Relaxed structures from a DFT study of these cases:
- (dimethylamino)trimethylsilane adsorbed on α-cristobalite SiO2(101) with 4.9 single silanols per nm²
- the reaction O-H* + SiMe3(NMe2) → O-SiMe3* + HNMe2 (SiMe3(NMe2) = (dimethylamino)trimethylsilane) on α-cristobalite SiO2(101) with 4.9 single silanols per nm²

They can include metastable forms and reference structures, such as a clean host or a free molecule. Learned potentials proposed many of the starting structures, and made any amorphous part.

A slab (H16O64Si32), relaxed in r2SCAN+rVV10 with the first 40 atoms held:
112
Lattice="12.8567 0 0 -2.0524 12.6918 0 0 0 30" pbc="T T F"
H 7.08 2.814 6
H 3.353 5.987 6
H -0.375 9.16 6
H 8.755 12.333 6
H 1.73 0.184 6.474
H 10.859 3.357 6.474
H 7.132 6.53 6.474
H 3.405 9.703 6.474
O 5.86 1.102 7.332
O 2.133 4.275 7.332
O 11.262 7.448 7.332
O 7.535 10.621 7.332
Si 6.589 2.542 7.355
Si 2.862 5.715 7.355
Si -0.866 8.888 7.355
Si 8.264 12.061 7.355
Si 2.254 0.295 7.843
O 9.267 0.518 7.774
Si 11.383 3.467 7.843
O 5.539 3.691 7.774
Si 7.656 6.64 7.843
O 1.812 6.864 7.774
Si 3.929 9.813 7.843
O 10.941 10.037 7.774
O 0 2.816 7.898
O 9.129 5.989 7.898
O 5.402 9.162 7.898
O 1.675 12.335 7.898
Si 5.232 0.017 8.345
O 2.383 1.84 8.29
Si 1.505 3.19 8.345
O 11.512 5.013 8.29
Si 10.634 6.363 8.345
O 7.785 8.186 8.29
Si 6.907 9.536 8.345
O 4.058 11.358 8.29
O 7.806 2.577 8.414
O 4.078 5.75 8.414
O 0.351 8.923 8.414
O 9.481 12.096 8.414
Si 10.781 11.239 8.849
Si 9.106 1.719 8.851
O 10.407 2.675 8.863
Si 5.376 4.892 8.855
O 6.68 5.846 8.864
Si 1.648 8.066 8.851
O 2.954 9.017 8.865
O -0.773 12.193 8.863
O 5.27 0.643 9.831
O 1.54 3.839 9.819
O 10.638 7.001 9.827
O 6.93 10.155 9.834
O 8.927 1.136 10.348
O 1.421 7.508 10.35
O 10.588 10.668 10.346
O 5.173 4.323 10.354
O 0.091 2.161 11.212
O 1.791 11.631 11.23
Si 4.61 0.365 11.272
Si 0.874 3.578 11.259
O 9.2 5.359 11.283
Si 9.993 6.771 11.288
O 5.483 8.498 11.284
Si 6.288 9.903 11.288
O 3.58 1.557 11.619
O -0.145 4.775 11.607
O 8.991 7.986 11.642
O 5.263 11.114 11.621
Si 9.426 1.366 11.872
Si 5.661 4.497 11.891
Si 1.935 7.665 11.876
Si 11.09 10.88 11.87
O 3.405 7.027 12.027
O 10.893 0.744 12.121
O 7.136 3.879 12.089
O -0.301 10.239 12.081
O 9.533 2.928 12.241
O -1.622 12.446 12.241
O 5.768 6.053 12.313
O 2.077 9.223 12.308
O 5.765 0.365 12.41
Si 12.441 1.124 12.356
O 2.04 3.573 12.38
Si 8.668 4.289 12.384
O 11.179 6.775 12.385
Si 4.93 7.428 12.377
O 7.441 9.927 12.417
Si 1.238 10.603 12.362
Si 3.348 2.697 12.748
Si 5.076 12.257 12.748
O 8.378 0.582 12.832
O 4.626 3.683 12.834
Si -0.377 5.896 12.757
O 0.905 6.881 12.842
Si 8.794 9.111 12.799
O 10.042 10.135 12.839
O -0.198 1.817 13.816
O 1.413 11.318 13.822
O 8.789 4.909 13.875
O 5.134 8.027 13.874
H 4.935 8.955 14.032
H 0.705 1.784 14.162
O 2.989 1.978 14.167
H 9.673 5.103 14.21
O -0.716 5.174 14.173
O 4.857 11.505 14.186
H 3.307 1.076 14.287
H -0.423 4.264 14.291
O 8.681 8.469 14.276
H 2.258 11.18 14.263
H 7.975 7.837 14.437
H 5.447 11.746 14.903

A slab (C3H24O64Si33), relaxed in r2SCAN+rVV10 with the first 40 atoms held:
124
Lattice="12.8567 0 0 -2.0524 12.6918 0 0 0 30" pbc="T T F"
H 7.08 2.814 6
H 3.353 5.987 6
H -0.375 9.16 6
H 8.755 12.333 6
H 1.73 0.184 6.474
H 10.859 3.357 6.474
H 7.132 6.53 6.474
H 3.405 9.703 6.474
O 5.86 1.102 7.332
O 2.133 4.275 7.332
O 11.262 7.448 7.332
O 7.535 10.621 7.332
Si 6.589 2.542 7.355
Si 2.862 5.715 7.355
Si -0.866 8.888 7.355
Si 8.264 12.061 7.355
Si 2.254 0.295 7.843
O 9.267 0.518 7.774
Si 11.383 3.467 7.843
O 5.539 3.691 7.774
Si 7.656 6.64 7.843
O 1.812 6.864 7.774
Si 3.929 9.813 7.843
O 10.941 10.037 7.774
O 0 2.816 7.898
O 9.129 5.989 7.898
O 5.402 9.162 7.898
O 1.675 12.335 7.898
Si 5.232 0.017 8.345
O 2.383 1.84 8.29
Si 1.505 3.19 8.345
O 11.512 5.013 8.29
Si 10.634 6.363 8.345
O 7.785 8.186 8.29
Si 6.907 9.536 8.345
O 4.058 11.358 8.29
O 7.806 2.577 8.414
O 4.078 5.75 8.414
O 0.351 8.923 8.414
O 9.481 12.096 8.414
Si 1.646 8.064 8.85
Si 10.777 11.238 8.844
Si 9.108 1.72 8.851
O 10.408 2.677 8.863
Si 5.378 4.894 8.855
O 6.681 5.847 8.864
O 2.952 9.018 8.866
O -0.772 12.189 8.866
O 5.238 0.618 9.848
O 1.548 3.844 9.816
O 10.651 7.009 9.823
O 6.953 10.159 9.829
O 8.944 1.139 10.35
O 1.416 7.489 10.341
O 10.547 10.659 10.331
O 5.193 4.336 10.361
O 0.162 2.119 11.209
Si 4.65 0.388 11.333
Si 0.898 3.559 11.257
O 9.244 5.337 11.261
Si 10.018 6.759 11.283
O 5.49 8.52 11.273
Si 6.314 9.915 11.285
O 1.824 11.658 11.379
O -0.154 4.728 11.612
O 5.311 11.138 11.609
O 3.634 1.589 11.698
O 9.001 7.953 11.655
Si 11.096 10.838 11.838
Si 9.465 1.356 11.869
Si 5.702 4.533 11.889
Si 1.947 7.633 11.862
O 3.427 7.01 11.985
O -0.302 10.156 11.964
O 10.939 0.738 12.093
O 7.17 3.902 12.091
O 9.569 2.92 12.244
O -1.587 12.396 12.234
Si 12.491 1.085 12.346
O 5.811 6.092 12.303
O 2.064 9.184 12.313
O 5.847 0.417 12.42
O 2.064 3.594 12.375
Si 8.711 4.283 12.375
O 11.208 6.764 12.379
Si 4.938 7.448 12.36
O 7.47 9.912 12.411
Si 1.207 10.553 12.38
O 8.435 0.578 12.841
Si 3.387 2.765 12.786
Si -0.363 5.863 12.75
O 0.936 6.825 12.835
Si 8.811 9.089 12.802
O 10.071 10.101 12.839
Si 5.127 12.252 12.766
O 4.669 3.744 12.854
O -0.145 1.768 13.811
O 8.854 4.921 13.861
O 5.09 8.055 13.859
O 1.286 11.202 13.874
H 4.913 8.992 13.995
H 0.759 1.74 14.154
O 3.005 2.158 14.247
H 9.751 5.063 14.19
O -0.718 5.158 14.173
O 4.96 11.479 14.168
H -0.396 4.26 14.311
O 8.703 8.453 14.283
H 8.09 7.724 14.41
H 0.897 10.691 14.587
H 3.661 1.629 14.712
H 5.788 1.371 15.313
H 4.575 0.062 15.409
Si 4.755 11.858 15.773
C 5.479 0.477 15.864
H 8.749 0.679 15.927
H 3.283 9.909 16.136
H 7.15 11.714 16.328
C 6.371 12.469 16.45
H 4.958 9.506 16.516
C 4.199 10.288 16.596
H 5.256 0.772 16.891
H 8.347 0.014 17.514
H 4 10.445 17.658

A slab (C3H24O64Si33), relaxed in r2SCAN+rVV10 with the first 40 atoms held:
124
Lattice="12.8567 0 0 -2.0524 12.6918 0 0 0 30" pbc="T T F"
H 7.08 2.814 6
H 3.353 5.987 6
H -0.375 9.16 6
H 8.755 12.333 6
H 1.73 0.184 6.474
H 10.859 3.357 6.474
H 7.132 6.53 6.474
H 3.405 9.703 6.474
O 5.86 1.102 7.332
O 2.133 4.275 7.332
O 11.262 7.448 7.332
O 7.535 10.621 7.332
Si 6.589 2.542 7.355
Si 2.862 5.715 7.355
Si -0.866 8.888 7.355
Si 8.264 12.061 7.355
Si 2.254 0.294 7.843
O 9.266 0.518 7.774
Si 11.383 3.467 7.843
O 5.539 3.691 7.774
Si 7.656 6.64 7.843
O 1.812 6.864 7.774
Si 3.929 9.813 7.843
O 10.942 10.037 7.774
O 0 2.816 7.898
O 9.129 5.989 7.898
O 5.402 9.162 7.898
O 1.675 12.335 7.898
Si 5.232 0.017 8.345
O 2.383 1.84 8.29
Si 1.505 3.19 8.345
O 11.512 5.013 8.29
Si 10.634 6.363 8.345
O 7.785 8.186 8.29
Si 6.907 9.536 8.345
O 4.058 11.358 8.29
O 7.806 2.577 8.414
O 4.078 5.75 8.414
O 0.351 8.923 8.414
O 9.48 12.096 8.414
Si 10.777 11.238 8.845
Si 9.108 1.719 8.851
O 10.408 2.677 8.863
Si 5.377 4.893 8.855
O 6.68 5.847 8.864
Si 1.647 8.064 8.851
O 2.952 9.018 8.866
O -0.773 12.189 8.866
O 5.24 0.62 9.847
O 1.547 3.844 9.816
O 10.648 7.009 9.824
O 6.951 10.164 9.827
O 8.944 1.136 10.348
O 1.427 7.49 10.344
O 10.547 10.658 10.331
O 5.19 4.331 10.359
O 0.163 2.126 11.217
Si 4.652 0.395 11.333
Si 0.901 3.565 11.261
O 9.244 5.347 11.276
Si 10.019 6.767 11.288
O 5.491 8.528 11.275
Si 6.313 9.924 11.283
O 1.827 11.665 11.384
O -0.149 4.736 11.618
O 5.309 11.147 11.609
O 3.637 1.598 11.695
O 9.006 7.965 11.658
Si 11.101 10.839 11.837
Si 9.47 1.357 11.865
Si 5.708 4.53 11.882
Si 1.956 7.64 11.865
O 3.436 7.019 12.003
O -0.296 10.158 11.96
O 10.943 0.736 12.088
O 7.174 3.892 12.078
O 9.578 2.923 12.232
O -1.582 12.397 12.228
Si 12.493 1.084 12.347
O 5.823 6.091 12.286
O 2.073 9.193 12.311
O 5.849 0.428 12.42
O 2.068 3.6 12.378
Si 8.712 4.279 12.376
O 11.213 6.775 12.379
Si 4.953 7.447 12.36
O 7.473 9.928 12.405
Si 1.21 10.558 12.381
O 8.439 0.585 12.84
Si 3.392 2.771 12.787
Si -0.358 5.875 12.753
O 0.943 6.836 12.837
Si 8.811 9.103 12.802
O 10.08 10.103 12.843
Si 5.129 12.262 12.765
O 4.674 3.75 12.855
O -0.147 1.754 13.818
O 8.837 4.894 13.871
O 5.137 8.043 13.861
O 1.28 11.202 13.878
H 4.922 8.97 14.014
H 0.756 1.725 14.163
O 3.014 2.16 14.247
H 9.725 5.071 14.204
O -0.712 5.177 14.179
O 4.962 11.494 14.17
H -0.375 4.288 14.332
O 8.684 8.476 14.286
H 7.962 7.86 14.442
H 0.855 10.704 14.58
H 3.672 1.632 14.71
H 5.766 1.371 15.322
H 4.584 0.036 15.458
H 8.745 0.78 15.845
Si 4.799 11.893 15.774
C 5.49 0.475 15.888
H 3.411 9.894 16.206
H 7.218 11.836 16.24
C 6.417 12.564 16.387
H 5.111 9.566 16.553
C 4.322 10.318 16.638
H 5.284 0.776 16.917
H 8.426 0.115 17.451
H 4.14 10.483 17.702
